Relaxed surfaces of CoGa3 (P42/mnm)

Miller indices refer to the conventional cell with roughly a = 6.2 Å, c = 6.4 Å. A slab's termination, or an adsorbate's site, needn't be the most stable one. Unless it was free, the lattice is the bulk crystal's, which may come from another functional.

A (111) slab (16 Co and 48 Ga atoms), relaxed in r2SCAN with the first 20 atoms held:
64
Lattice="8.7387 0 0 0 15.5052 0 0 0 21.2386" pbc="T T F"
Co 4.369 3.596 9.492
Co 0 11.349 9.492
Ga 3.042 1.546 9.745
Ga 5.697 1.546 9.745
Ga 1.328 9.299 9.745
Ga 7.411 9.299 9.745
Ga 0 4.939 10.453
Ga 4.369 12.692 10.453
Ga 2.185 6.704 10.619
Ga 6.554 6.704 10.619
Ga 2.185 14.456 10.619
Ga 6.554 14.456 10.619
Ga 0 0.716 10.786
Ga 4.369 8.468 10.786
Ga 3.042 4.109 11.494
Ga 5.697 4.109 11.494
Ga 1.328 11.862 11.494
Ga 7.411 11.862 11.494
Co 4.369 2.059 11.746
Co 0 9.811 11.746
Ga 2.295 1.254 7.074
Ga 6.444 1.254 7.074
Ga 0 9.276 7.228
Ga 4.369 2.56 7.261
Ga 2.968 14.179 7.938
Ga 5.771 14.179 7.938
Ga 1.38 6.569 7.967
Ga 7.359 6.569 7.967
Co 0 4.626 8.23
Co 4.369 12.342 8.235
Ga 0 2.188 8.315
Ga 4.369 9.918 8.308
Ga 2.205 3.989 8.533
Ga 6.534 3.989 8.533
Ga 2.167 11.609 8.556
Ga 6.571 11.609 8.556
Ga 4.369 5.943 8.821
Ga 0 13.63 8.841
Co 1.349 0.152 8.857
Co 7.39 0.152 8.857
Co 3.046 7.928 8.894
Co 5.693 7.928 8.894
Co 3.046 13.232 12.345
Co 5.693 13.232 12.345
Co 1.349 5.503 12.381
Co 7.39 5.503 12.381
Ga 0 7.53 12.398
Ga 4.369 15.217 12.418
Ga 2.205 1.666 12.705
Ga 6.534 1.666 12.705
Ga 2.167 9.551 12.682
Ga 6.571 9.551 12.682
Ga 0 3.467 12.924
Ga 4.369 11.243 12.93
Co 0 1.029 13.008
Co 4.369 8.818 13.003
Ga 2.968 6.981 13.3
Ga 5.771 6.981 13.3
Ga 1.38 14.592 13.272
Ga 7.359 14.592 13.272
Ga 4.369 3.095 13.978
Ga 0 11.884 14.011
Ga 2.295 4.401 14.164
Ga 6.444 4.401 14.164

A (111) slab with H added as an adsorbate (16 Co, 48 Ga and 1 H atoms), relaxed in r2SCAN with the first 36 atoms held:
65
Lattice="8.7387 0 0 0 15.5052 0 0 0 21.2386" pbc="T T F"
Ga 2.295 1.254 5.824
Ga 6.444 1.254 5.824
Ga 4.369 2.56 6.011
Ga 0 9.276 5.978
Ga 1.38 6.569 6.717
Ga 7.359 6.569 6.717
Ga 2.968 14.179 6.688
Ga 5.771 14.179 6.688
Co 0 4.626 6.98
Co 4.369 12.342 6.985
Ga 0 2.188 7.065
Ga 4.369 9.918 7.058
Ga 2.205 3.989 7.283
Ga 6.534 3.989 7.283
Ga 2.167 11.609 7.306
Ga 6.571 11.609 7.306
Co 1.349 0.152 7.607
Co 7.39 0.152 7.607
Ga 4.369 5.943 7.571
Co 3.046 7.928 7.644
Co 5.693 7.928 7.644
Ga 0 13.63 7.591
Co 4.369 3.596 8.242
Co 0 11.349 8.242
Ga 3.042 1.546 8.495
Ga 5.697 1.546 8.495
Ga 1.328 9.299 8.495
Ga 7.411 9.299 8.495
Ga 0 4.939 9.203
Ga 4.369 12.692 9.203
Ga 2.185 6.704 9.369
Ga 6.554 6.704 9.369
Ga 2.185 14.456 9.369
Ga 6.554 14.456 9.369
Ga 0 0.716 9.536
Ga 4.369 8.468 9.536
Ga 2.976 4.086 10.114
Ga 5.764 4.082 10.113
Ga 7.356 11.787 10.133
Ga 1.359 11.785 10.252
Co 0.002 9.772 10.444
Co 4.368 2.031 10.517
Co 1.341 5.483 11.112
Co 7.386 5.486 11.117
Ga 8.729 7.503 11.117
Co 2.993 13.228 11.134
Co 5.755 13.233 11.127
Ga 4.367 15.203 11.142
Ga 6.553 1.734 11.443
Ga 2.19 1.752 11.471
Ga 2.092 9.448 11.466
Ga 6.662 9.438 11.575
Ga 4.189 11.248 11.645
Ga 8.734 3.479 11.708
Co 0.003 1.022 11.774
Co 4.345 8.844 11.758
Ga 5.717 6.936 12.028
Ga 1.436 14.678 12.008
Ga 7.325 14.676 12.048
Ga 2.999 6.933 12.05
H 2.832 12.623 12.517
Ga 4.366 3.092 12.693
Ga 6.616 11.771 12.778
Ga 2.327 4.425 12.893
Ga 6.406 4.419 12.895

A (111) slab with H added as an adsorbate (16 Co, 48 Ga and 1 H atoms), relaxed in r2SCAN with the first 36 atoms held:
65
Lattice="8.7387 0 0 0 15.5052 0 0 0 21.2386" pbc="T T F"
Ga 2.295 1.254 5.824
Ga 6.444 1.254 5.824
Ga 4.369 2.56 6.011
Ga 0 9.276 5.978
Ga 1.38 6.569 6.717
Ga 7.359 6.569 6.717
Ga 2.968 14.179 6.688
Ga 5.771 14.179 6.688
Co 0 4.626 6.98
Co 4.369 12.342 6.985
Ga 0 2.188 7.065
Ga 4.369 9.918 7.058
Ga 2.205 3.989 7.283
Ga 6.534 3.989 7.283
Ga 2.167 11.609 7.306
Ga 6.571 11.609 7.306
Co 1.349 0.152 7.607
Co 7.39 0.152 7.607
Ga 4.369 5.943 7.571
Co 3.046 7.928 7.644
Co 5.693 7.928 7.644
Ga 0 13.63 7.591
Co 4.369 3.596 8.242
Co 0 11.349 8.242
Ga 3.042 1.546 8.495
Ga 5.697 1.546 8.495
Ga 1.328 9.299 8.495
Ga 7.411 9.299 8.495
Ga 0 4.939 9.203
Ga 4.369 12.692 9.203
Ga 2.185 6.704 9.369
Ga 6.554 6.704 9.369
Ga 2.185 14.456 9.369
Ga 6.554 14.456 9.369
Ga 0 0.716 9.536
Ga 4.369 8.468 9.536
Ga 2.953 4.061 10.078
Ga 5.786 4.061 10.078
Ga 1.52 11.77 10.062
Ga 7.219 11.77 10.062
Co 4.369 2.06 10.5
Co 0 9.892 10.592
Co 1.376 5.479 11.125
Co 7.362 5.479 11.125
Co 3.055 13.23 11.078
Co 5.684 13.23 11.078
Ga 0 7.521 11.173
Ga 4.369 15.227 11.175
Ga 2.202 1.689 11.458
Ga 6.536 1.689 11.458
Ga 2.172 9.529 11.463
Ga 6.566 9.529 11.463
Ga 0 3.489 11.728
Ga 4.369 11.227 11.679
Co 0 1.035 11.756
Co 4.369 8.804 11.761
Ga 1.379 14.592 12.032
Ga 7.36 14.592 12.032
Ga 2.966 6.966 12.061
Ga 5.773 6.966 12.061
Ga 0 12.012 12.261
Ga 2.519 4.315 12.781
Ga 6.219 4.315 12.781
Ga 4.369 2.664 13.051
H 4.369 1.552 14.136

A (111) slab with H added as an adsorbate (16 Co, 48 Ga and 1 H atoms), relaxed in r2SCAN with the first 36 atoms held:
65
Lattice="8.7387 0 0 0 15.5052 0 0 0 21.2386" pbc="T T F"
Ga 2.295 1.254 5.824
Ga 6.444 1.254 5.824
Ga 4.369 2.56 6.011
Ga 0 9.276 5.978
Ga 1.38 6.569 6.717
Ga 7.359 6.569 6.717
Ga 2.968 14.179 6.688
Ga 5.771 14.179 6.688
Co 0 4.626 6.98
Co 4.369 12.342 6.985
Ga 0 2.188 7.065
Ga 4.369 9.918 7.058
Ga 2.205 3.989 7.283
Ga 6.534 3.989 7.283
Ga 2.167 11.609 7.306
Ga 6.571 11.609 7.306
Co 1.349 0.152 7.607
Co 7.39 0.152 7.607
Ga 4.369 5.943 7.571
Co 3.046 7.928 7.644
Co 5.693 7.928 7.644
Ga 0 13.63 7.591
Co 4.369 3.596 8.242
Co 0 11.349 8.242
Ga 3.042 1.546 8.495
Ga 5.697 1.546 8.495
Ga 1.328 9.299 8.495
Ga 7.411 9.299 8.495
Ga 0 4.939 9.203
Ga 4.369 12.692 9.203
Ga 2.185 6.704 9.369
Ga 6.554 6.704 9.369
Ga 2.185 14.456 9.369
Ga 6.554 14.456 9.369
Ga 0 0.716 9.536
Ga 4.369 8.468 9.536
Ga 2.962 4.075 10.117
Ga 5.776 4.075 10.117
Ga 1.534 11.771 10.063
Ga 7.205 11.771 10.063
Co 4.369 2.048 10.521
Co 0 9.922 10.624
Ga 4.369 15.247 11.01
Co 1.343 5.498 11.115
Co 7.396 5.498 11.115
Ga 0 7.547 11.149
Co 3.077 13.234 11.1
Co 5.662 13.234 11.1
Ga 2.2 1.648 11.486
Ga 6.538 1.648 11.486
Ga 2.161 9.499 11.485
Ga 6.578 9.499 11.485
Ga 4.369 11.157 11.607
Ga 0 3.456 11.685
Co 0 1.005 11.761
Co 4.369 8.789 11.755
Ga 2.987 6.936 12.055
Ga 5.751 6.936 12.055
H 4.369 13.326 12.143
Ga 1.361 14.542 12.063
Ga 7.378 14.542 12.063
Ga 0 11.991 12.254
Ga 4.369 3.09 12.704
Ga 2.309 4.39 12.878
Ga 6.429 4.39 12.878

A (111) slab (16 Co and 48 Ga atoms), relaxed in r2SCAN with the first 36 atoms held:
64
Lattice="8.7387 0 0 0 15.5052 0 0 0 21.2386" pbc="T T F"
Ga 2.295 1.254 5.824
Ga 6.444 1.254 5.824
Ga 4.369 2.56 6.011
Ga 0 9.276 5.978
Ga 1.38 6.569 6.717
Ga 7.359 6.569 6.717
Ga 2.968 14.179 6.688
Ga 5.771 14.179 6.688
Co 0 4.626 6.98
Co 4.369 12.342 6.985
Ga 0 2.188 7.065
Ga 4.369 9.918 7.058
Ga 2.205 3.989 7.283
Ga 6.534 3.989 7.283
Ga 2.167 11.609 7.306
Ga 6.571 11.609 7.306
Co 1.349 0.152 7.607
Co 7.39 0.152 7.607
Ga 4.369 5.943 7.571
Co 3.046 7.928 7.644
Co 5.693 7.928 7.644
Ga 0 13.63 7.591
Co 4.369 3.596 8.242
Co 0 11.349 8.242
Ga 3.042 1.546 8.495
Ga 5.697 1.546 8.495
Ga 1.328 9.299 8.495
Ga 7.411 9.299 8.495
Ga 0 4.939 9.203
Ga 4.369 12.692 9.203
Ga 2.185 6.704 9.369
Ga 6.554 6.704 9.369
Ga 2.185 14.456 9.369
Ga 6.554 14.456 9.369
Ga 0 0.716 9.536
Ga 4.369 8.468 9.536
Ga 2.965 4.07 10.119
Ga 5.774 4.07 10.119
Ga 1.516 11.768 10.058
Ga 7.222 11.768 10.058
Co 4.369 2.032 10.519
Co 0 9.903 10.604
Co 1.346 5.496 11.116
Co 7.393 5.496 11.116
Co 3.051 13.215 11.074
Co 5.688 13.215 11.074
Ga 0 7.544 11.152
Ga 4.369 15.193 11.171
Ga 2.203 1.636 11.468
Ga 6.536 1.636 11.468
Ga 2.174 9.527 11.471
Ga 6.565 9.527 11.471
Ga 0 3.454 11.685
Ga 4.369 11.219 11.678
Co 0 1.008 11.761
Co 4.369 8.794 11.761
Ga 2.977 6.95 12.047
Ga 5.761 6.95 12.047
Ga 1.372 14.55 12.041
Ga 7.367 14.55 12.041
Ga 0 11.978 12.277
Ga 4.369 3.082 12.7
Ga 2.304 4.382 12.878
Ga 6.434 4.382 12.878

A (111) slab (16 Co and 48 Ga atoms), relaxed in HSE06+D4 with the first 36 atoms held:
64
Lattice="8.7387 0 0 0 15.5052 0 0 0 21.2386" pbc="T T F"
Ga 2.295 1.254 5.824
Ga 6.444 1.254 5.824
Ga 4.369 2.56 6.011
Ga 0 9.276 5.978
Ga 1.38 6.569 6.717
Ga 7.359 6.569 6.717
Ga 2.968 14.179 6.688
Ga 5.771 14.179 6.688
Co 0 4.626 6.98
Co 4.369 12.342 6.985
Ga 0 2.188 7.065
Ga 4.369 9.918 7.058
Ga 2.205 3.989 7.283
Ga 6.534 3.989 7.283
Ga 2.167 11.609 7.306
Ga 6.571 11.609 7.306
Co 1.349 0.152 7.607
Co 7.39 0.152 7.607
Ga 4.369 5.943 7.571
Co 3.046 7.928 7.644
Co 5.693 7.928 7.644
Ga 0 13.63 7.591
Co 4.369 3.596 8.242
Co 0 11.349 8.242
Ga 3.042 1.546 8.495
Ga 5.697 1.546 8.495
Ga 1.328 9.299 8.495
Ga 7.411 9.299 8.495
Ga 0 4.939 9.203
Ga 4.369 12.692 9.203
Ga 2.185 6.704 9.369
Ga 6.554 6.704 9.369
Ga 2.185 14.456 9.369
Ga 6.554 14.456 9.369
Ga 0 0.716 9.536
Ga 4.369 8.468 9.536
Ga 1.528 11.776 10.013
Ga 7.211 11.776 10.013
Ga 2.972 4.083 10.082
Ga 5.766 4.083 10.082
Co 4.369 2.03 10.473
Co 0 9.908 10.561
Co 1.351 5.482 11.085
Co 7.388 5.482 11.085
Ga 0 7.525 11.109
Co 3.046 13.211 11.051
Co 5.693 13.211 11.051
Ga 4.369 15.186 11.135
Ga 2.193 1.63 11.377
Ga 6.545 1.63 11.377
Ga 2.172 9.475 11.386
Ga 6.567 9.475 11.386
Ga 0 3.442 11.592
Ga 4.369 11.209 11.63
Co 0 1.005 11.739
Co 4.369 8.787 11.736
Ga 3.003 6.915 12.003
Ga 5.736 6.915 12.003
Ga 1.372 14.554 11.999
Ga 7.367 14.554 11.999
Ga 0 11.919 12.212
Ga 4.369 3.051 12.638
Ga 2.296 4.351 12.829
Ga 6.443 4.351 12.829

A (111) slab with H added as an adsorbate (16 Co, 48 Ga and 1 H atoms), relaxed in HSE06+D4 with the first 36 atoms held:
65
Lattice="8.7387 0 0 0 15.5052 0 0 0 21.2386" pbc="T T F"
Ga 2.295 1.254 5.824
Ga 6.444 1.254 5.824
Ga 4.369 2.56 6.011
Ga 0 9.276 5.978
Ga 1.38 6.569 6.717
Ga 7.359 6.569 6.717
Ga 2.968 14.179 6.688
Ga 5.771 14.179 6.688
Co 0 4.626 6.98
Co 4.369 12.342 6.985
Ga 0 2.188 7.065
Ga 4.369 9.918 7.058
Ga 2.205 3.989 7.283
Ga 6.534 3.989 7.283
Ga 2.167 11.609 7.306
Ga 6.571 11.609 7.306
Co 1.349 0.152 7.607
Co 7.39 0.152 7.607
Ga 4.369 5.943 7.571
Co 3.046 7.928 7.644
Co 5.693 7.928 7.644
Ga 0 13.63 7.591
Co 4.369 3.596 8.242
Co 0 11.349 8.242
Ga 3.042 1.546 8.495
Ga 5.697 1.546 8.495
Ga 1.328 9.299 8.495
Ga 7.411 9.299 8.495
Ga 0 4.939 9.203
Ga 4.369 12.692 9.203
Ga 2.185 6.704 9.369
Ga 6.554 6.704 9.369
Ga 2.185 14.456 9.369
Ga 6.554 14.456 9.369
Ga 0 0.716 9.536
Ga 4.369 8.468 9.536
Ga 1.551 11.781 10.004
Ga 7.187 11.781 10.004
Ga 2.968 4.087 10.078
Ga 5.771 4.087 10.078
Co 4.369 2.047 10.475
Co 0 9.932 10.583
Ga 4.369 15.243 10.98
Co 1.348 5.488 11.086
Co 7.39 5.488 11.086
Ga 0 7.531 11.105
Co 3.076 13.232 11.083
Co 5.663 13.232 11.083
Ga 2.188 1.636 11.391
Ga 6.55 1.636 11.391
Ga 2.157 9.457 11.402
Ga 6.582 9.457 11.402
Ga 0 3.446 11.6
Ga 4.369 11.152 11.56
Co 0 1.006 11.738
Co 4.369 8.793 11.733
Ga 3.013 6.91 12.013
Ga 5.725 6.91 12.013
Ga 1.358 14.548 12.028
Ga 7.38 14.548 12.028
Ga 0 11.97 12.146
H 4.369 13.27 12.101
Ga 4.369 3.071 12.642
Ga 2.303 4.362 12.826
Ga 6.436 4.362 12.826

A (111) slab (16 Co and 48 Ga atoms), relaxed in RPBE with the first 20 atoms held:
64
Lattice="8.9334 0 0 0 15.8601 0 0 0 21.4015" pbc="T T F"
Co 4.467 3.681 9.552
Co 0 11.611 9.552
Ga 3.106 1.583 9.804
Ga 5.827 1.583 9.804
Ga 1.361 9.513 9.804
Ga 7.573 9.513 9.804
Ga 0 5.057 10.525
Ga 4.467 12.987 10.525
Ga 2.233 6.863 10.701
Ga 6.7 6.863 10.701
Ga 2.233 14.793 10.701
Ga 6.7 14.793 10.701
Ga 0 0.74 10.876
Ga 4.467 8.67 10.876
Ga 3.106 4.213 11.597
Ga 5.827 4.213 11.597
Ga 1.361 12.143 11.597
Ga 7.573 12.143 11.597
Co 4.467 2.115 11.849
Co 0 10.045 11.849
Ga 2.296 1.309 7.035
Ga 6.638 1.309 7.035
Ga 0 9.594 7.159
Ga 4.467 2.609 7.272
Ga 1.411 6.747 7.975
Ga 7.522 6.747 7.975
Ga 3.037 14.523 7.961
Ga 5.896 14.523 7.961
Co 0 4.748 8.256
Ga 4.467 10.146 8.318
Co 4.467 12.632 8.255
Ga 0 2.264 8.375
Ga 2.251 4.106 8.601
Ga 6.682 4.106 8.601
Ga 2.211 11.898 8.604
Ga 6.722 11.898 8.604
Co 1.376 0.165 8.893
Co 7.557 0.165 8.893
Ga 4.467 6.086 8.875
Co 3.118 8.118 8.937
Co 5.816 8.118 8.937
Ga 0 13.95 8.888
Co 1.376 5.631 12.508
Co 7.557 5.631 12.508
Ga 0 7.706 12.513
Co 3.118 13.539 12.465
Co 5.816 13.539 12.465
Ga 4.467 15.571 12.527
Ga 2.251 1.69 12.8
Ga 6.682 1.69 12.8
Ga 2.211 9.758 12.798
Ga 6.722 9.758 12.798
Ga 0 3.533 13.026
Co 0 1.049 13.146
Co 4.467 9.024 13.147
Ga 4.467 11.51 13.083
Ga 3.037 7.133 13.44
Ga 5.896 7.133 13.44
Ga 1.411 14.909 13.426
Ga 7.522 14.909 13.426
Ga 4.467 3.188 14.129
Ga 0 12.062 14.242
Ga 2.296 4.487 14.367
Ga 6.638 4.487 14.367

A (111) slab with H added as an adsorbate (16 Co, 48 Ga and 1 H atoms), relaxed in RPBE with the first 36 atoms held:
65
Lattice="8.9334 0 0 0 15.8601 0 0 0 21.4015" pbc="T T F"
Ga 2.296 1.309 5.785
Ga 6.638 1.309 5.785
Ga 0 9.594 5.909
Ga 4.467 2.609 6.022
Ga 1.411 6.747 6.725
Ga 7.522 6.747 6.725
Ga 3.037 14.523 6.711
Ga 5.896 14.523 6.711
Co 0 4.748 7.006
Co 4.467 12.632 7.005
Ga 0 2.264 7.125
Ga 4.467 10.146 7.068
Ga 2.251 4.106 7.351
Ga 6.682 4.106 7.351
Ga 2.211 11.898 7.354
Ga 6.722 11.898 7.354
Co 1.376 0.165 7.643
Co 7.557 0.165 7.643
Ga 4.467 6.086 7.625
Ga 0 13.95 7.638
Co 3.118 8.118 7.687
Co 5.816 8.118 7.687
Co 4.467 3.681 8.302
Co 0 11.611 8.302
Ga 3.106 1.583 8.554
Ga 5.827 1.583 8.554
Ga 1.361 9.513 8.554
Ga 7.573 9.513 8.554
Ga 0 5.057 9.275
Ga 4.467 12.987 9.275
Ga 2.233 6.863 9.451
Ga 6.7 6.863 9.451
Ga 2.233 14.793 9.451
Ga 6.7 14.793 9.451
Ga 0 0.74 9.626
Ga 4.467 8.67 9.626
Ga 3.029 4.179 10.233
Ga 5.904 4.179 10.233
Ga 1.494 12.084 10.235
Ga 7.44 12.084 10.235
Co 4.467 2.105 10.628
Co 0 10.093 10.671
Ga 4.467 15.608 11.133
Co 1.373 5.62 11.243
Co 7.561 5.62 11.243
Co 3.151 13.54 11.231
Co 5.783 13.54 11.231
Ga 0 7.701 11.268
Ga 2.245 1.678 11.576
Ga 6.689 1.678 11.576
Ga 2.198 9.698 11.584
Ga 6.736 9.698 11.584
Ga 0 3.515 11.779
Ga 4.467 11.417 11.751
Co 0 1.015 11.901
Co 4.467 8.994 11.894
Ga 3.052 7.086 12.199
Ga 5.881 7.086 12.199
Ga 1.409 14.867 12.215
Ga 7.524 14.867 12.215
H 4.467 13.571 12.291
Ga 0 12.051 12.735
Ga 4.467 3.197 12.85
Ga 2.296 4.467 13.089
Ga 6.637 4.467 13.089

A (111) slab with H added as an adsorbate (16 Co, 48 Ga and 1 H atoms), relaxed in RPBE with the first 36 atoms held:
65
Lattice="8.9334 0 0 0 15.8601 0 0 0 21.4015" pbc="T T F"
Ga 2.296 1.309 5.785
Ga 6.638 1.309 5.785
Ga 0 9.594 5.909
Ga 4.467 2.609 6.022
Ga 1.411 6.747 6.725
Ga 7.522 6.747 6.725
Ga 3.037 14.523 6.711
Ga 5.896 14.523 6.711
Co 0 4.748 7.006
Co 4.467 12.632 7.005
Ga 0 2.264 7.125
Ga 4.467 10.146 7.068
Ga 2.251 4.106 7.351
Ga 6.682 4.106 7.351
Ga 2.211 11.898 7.354
Ga 6.722 11.898 7.354
Co 1.376 0.165 7.643
Co 7.557 0.165 7.643
Ga 4.467 6.086 7.625
Ga 0 13.95 7.638
Co 3.118 8.118 7.687
Co 5.816 8.118 7.687
Co 4.467 3.681 8.302
Co 0 11.611 8.302
Ga 3.106 1.583 8.554
Ga 5.827 1.583 8.554
Ga 1.361 9.513 8.554
Ga 7.573 9.513 8.554
Ga 0 5.057 9.275
Ga 4.467 12.987 9.275
Ga 2.233 6.863 9.451
Ga 6.7 6.863 9.451
Ga 2.233 14.793 9.451
Ga 6.7 14.793 9.451
Ga 0 0.74 9.626
Ga 4.467 8.67 9.626
Ga 3.029 4.169 10.238
Ga 5.905 4.169 10.238
Ga 1.471 12.095 10.235
Ga 7.462 12.095 10.235
Co 4.467 2.088 10.632
Co 0 10.07 10.646
Co 1.376 5.622 11.244
Co 7.557 5.622 11.244
Co 3.151 13.528 11.199
Co 5.783 13.528 11.199
Ga 0 7.709 11.273
Ga 4.467 15.556 11.291
Ga 2.255 1.636 11.569
Ga 6.678 1.636 11.569
Ga 2.21 9.737 11.565
Ga 6.723 9.737 11.565
Ga 0 3.51 11.765
Ga 4.467 11.482 11.818
Co 0 1.033 11.89
Co 4.467 9 11.902
Ga 1.363 14.832 12.137
Ga 7.57 14.832 12.137
Ga 3.036 7.11 12.189
Ga 5.897 7.11 12.189
Ga 8.932 12.2 12.491
Ga 4.467 3.186 12.846
Ga 2.292 4.458 13.085
Ga 6.641 4.458 13.085
H 8.932 11.847 14.034

A (111) slab (16 Co and 48 Ga atoms), relaxed in RPBE with the first 36 atoms held:
64
Lattice="8.9334 0 0 0 15.8601 0 0 0 21.4015" pbc="T T F"
Ga 2.296 1.309 5.785
Ga 6.638 1.309 5.785
Ga 0 9.594 5.909
Ga 4.467 2.609 6.022
Ga 1.411 6.747 6.725
Ga 7.522 6.747 6.725
Ga 3.037 14.523 6.711
Ga 5.896 14.523 6.711
Co 0 4.748 7.006
Co 4.467 12.632 7.005
Ga 0 2.264 7.125
Ga 4.467 10.146 7.068
Ga 2.251 4.106 7.351
Ga 6.682 4.106 7.351
Ga 2.211 11.898 7.354
Ga 6.722 11.898 7.354
Co 1.376 0.165 7.643
Co 7.557 0.165 7.643
Ga 4.467 6.086 7.625
Ga 0 13.95 7.638
Co 3.118 8.118 7.687
Co 5.816 8.118 7.687
Co 4.467 3.681 8.302
Co 0 11.611 8.302
Ga 3.106 1.583 8.554
Ga 5.827 1.583 8.554
Ga 1.361 9.513 8.554
Ga 7.573 9.513 8.554
Ga 0 5.057 9.275
Ga 4.467 12.987 9.275
Ga 2.233 6.863 9.451
Ga 6.7 6.863 9.451
Ga 2.233 14.793 9.451
Ga 6.7 14.793 9.451
Ga 0 0.74 9.626
Ga 4.467 8.67 9.626
Ga 3.035 4.178 10.235
Ga 5.898 4.178 10.235
Ga 1.498 12.069 10.211
Ga 7.435 12.069 10.211
Co 4.467 2.086 10.628
Co 0 10.082 10.664
Co 1.374 5.617 11.244
Co 7.56 5.617 11.244
Co 3.123 13.521 11.2
Co 5.81 13.521 11.2
Ga 0 7.7 11.273
Ga 4.467 15.554 11.285
Ga 2.248 1.674 11.56
Ga 6.685 1.674 11.56
Ga 2.218 9.725 11.566
Ga 6.716 9.725 11.566
Ga 0 3.515 11.779
Ga 4.467 11.486 11.838
Co 0 1.021 11.901
Co 4.467 8.997 11.903
Ga 3.047 7.094 12.187
Ga 5.887 7.094 12.187
Ga 1.422 14.882 12.194
Ga 7.511 14.882 12.194
Ga 0 12.088 12.675
Ga 4.467 3.172 12.856
Ga 2.305 4.464 13.082
Ga 6.628 4.464 13.082

A (111) slab (12 Co and 36 Ga atoms), relaxed in RPBE with the first 16 atoms held:
48
Lattice="8.9334 0 0 4.4667 7.93 0 0 0 24.3711" pbc="T T F"
Ga 3.106 4.213 10.701
Ga 5.827 4.213 10.701
Co 4.467 2.115 10.953
Ga 8.933 7.687 11.422
Ga 2.233 1.64 11.65
Ga 6.7 1.64 11.65
Co 7.543 5.605 11.65
Co 10.324 5.605 11.65
Ga 8.933 3.524 11.877
Co 8.933 1.165 12.346
Ga 5.827 6.997 12.599
Ga 12.039 6.997 12.599
Ga 4.467 2.541 13.32
Ga 6.7 4.347 13.495
Ga 11.167 4.347 13.495
Ga 8.933 6.154 13.67
Ga 7.475 6.721 7.09
Ga 10.391 6.721 7.09
Co 8.933 4.792 7.346
Ga 8.933 2.252 7.412
Ga 6.654 4.067 7.648
Ga 11.213 4.067 7.648
Ga 4.467 6.048 7.961
Co 1.324 0.176 8.082
Co 7.609 0.176 8.082
Ga 3.068 1.667 8.711
Ga 5.865 1.667 8.711
Co 4.467 3.726 8.714
Ga 8.933 5.059 9.617
Ga 6.694 6.803 9.78
Ga 11.173 6.803 9.78
Ga 8.933 0.801 9.984
Ga 1.424 1.641 14.385
Ga 7.509 1.641 14.385
Co 4.467 7.546 14.76
Ga 4.467 5.156 15.211
Co 3.109 3.075 15.294
Co 5.825 3.075 15.294
Ga 4.467 0.921 15.677
Ga 6.655 7.06 15.685
Ga 11.212 7.06 15.685
Co 8.933 6.424 15.95
Ga 7.584 4.431 16.196
Ga 10.283 4.431 16.196
Ga 8.933 0.931 16.918
Ga 2.334 1.804 17.333
Ga 6.599 1.804 17.333
Ga 4.467 3.332 17.577

A (111) slab (12 Co and 36 Ga atoms), relaxed in RPBE with the first 25 atoms held:
48
Lattice="8.9334 0 0 4.4667 7.93 0 0 0 24.3711" pbc="T T F"
Ga 7.475 6.721 5.84
Ga 10.391 6.721 5.84
Co 8.933 4.792 6.096
Ga 8.933 2.252 6.162
Ga 6.654 4.067 6.398
Ga 11.213 4.067 6.398
Ga 4.467 6.048 6.711
Co 1.324 0.176 6.832
Co 7.609 0.176 6.832
Ga 3.068 1.667 7.461
Ga 5.865 1.667 7.461
Co 4.467 3.726 7.464
Ga 8.933 5.059 8.367
Ga 6.694 6.803 8.53
Ga 11.173 6.803 8.53
Ga 8.933 0.801 8.734
Ga 3.106 4.213 9.451
Ga 5.827 4.213 9.451
Co 4.467 2.115 9.703
Ga 8.933 7.687 10.172
Ga 2.233 1.64 10.4
Ga 6.7 1.64 10.4
Co 7.543 5.605 10.4
Co 10.324 5.605 10.4
Ga 8.933 3.524 10.627
Co 8.933 1.164 11.136
Ga 5.877 7.041 11.525
Ga 11.99 7.041 11.525
Ga 4.467 2.548 12.067
Ga 6.635 4.405 12.247
Ga 11.232 4.405 12.247
Ga 8.933 6.091 12.431
Ga 1.412 1.687 13.161
Ga 7.521 1.687 13.161
Co 4.467 7.574 13.564
Co 3.112 3.093 14.036
Co 5.821 3.093 14.036
Ga 4.467 5.185 14.052
Ga 4.467 0.958 14.454
Ga 6.654 7.114 14.533
Ga 11.213 7.114 14.533
Co 8.933 6.44 14.707
Ga 7.569 4.463 14.944
Ga 10.298 4.463 14.944
Ga 8.933 1.014 15.716
Ga 2.374 1.866 16.096
Ga 6.559 1.866 16.096
Ga 4.467 3.566 16.438

A (111) slab with H added as an adsorbate (12 Co, 36 Ga and 1 H atoms), relaxed in RPBE with the first 23 atoms held:
49
Lattice="8.9334 0 0 4.4667 7.93 0 0 0 24.3711" pbc="T T F"
Ga 4.467 3.332 5.544
Ga 2.334 1.804 5.788
Ga 6.599 1.804 5.788
Ga 8.933 0.931 6.203
Ga 7.584 4.431 6.925
Ga 10.283 4.431 6.925
Co 8.933 6.424 7.172
Ga 4.467 0.921 7.444
Ga 6.655 7.06 7.436
Ga 11.212 7.06 7.436
Co 3.109 3.075 7.827
Co 5.825 3.075 7.827
Ga 4.467 5.156 7.91
Co 4.467 7.546 8.361
Ga 1.424 1.641 8.736
Ga 7.509 1.641 8.736
Ga 8.933 6.154 9.451
Ga 6.7 4.347 9.626
Ga 11.167 4.347 9.626
Ga 4.467 2.541 9.802
Ga 5.827 6.997 10.523
Ga 12.039 6.997 10.523
Co 8.933 1.165 10.775
Ga 8.933 3.538 11.15
Co 7.532 5.59 11.477
Co 10.334 5.59 11.478
Ga 2.24 1.603 11.551
Ga 6.693 1.604 11.55
Ga 8.932 7.658 11.784
Co 4.466 2.091 12.223
Ga 3.037 4.139 12.569
Ga 5.895 4.139 12.569
Ga 8.932 0.781 13.147
Ga 6.681 6.8 13.337
Ga 11.187 6.803 13.336
Ga 8.934 5.019 13.499
Ga 3.069 1.603 14.498
Ga 5.861 1.604 14.493
Co 4.465 3.646 14.491
Ga 4.464 5.961 15.025
Co 1.301 0.123 15.092
Co 7.63 0.126 15.093
Ga 2.288 4.029 15.569
Ga 6.643 4.028 15.567
Ga 8.933 2.283 15.665
Co 8.932 4.755 15.776
H 8.933 0.035 16.148
Ga 7.488 6.682 16.055
Ga 10.376 6.682 16.054
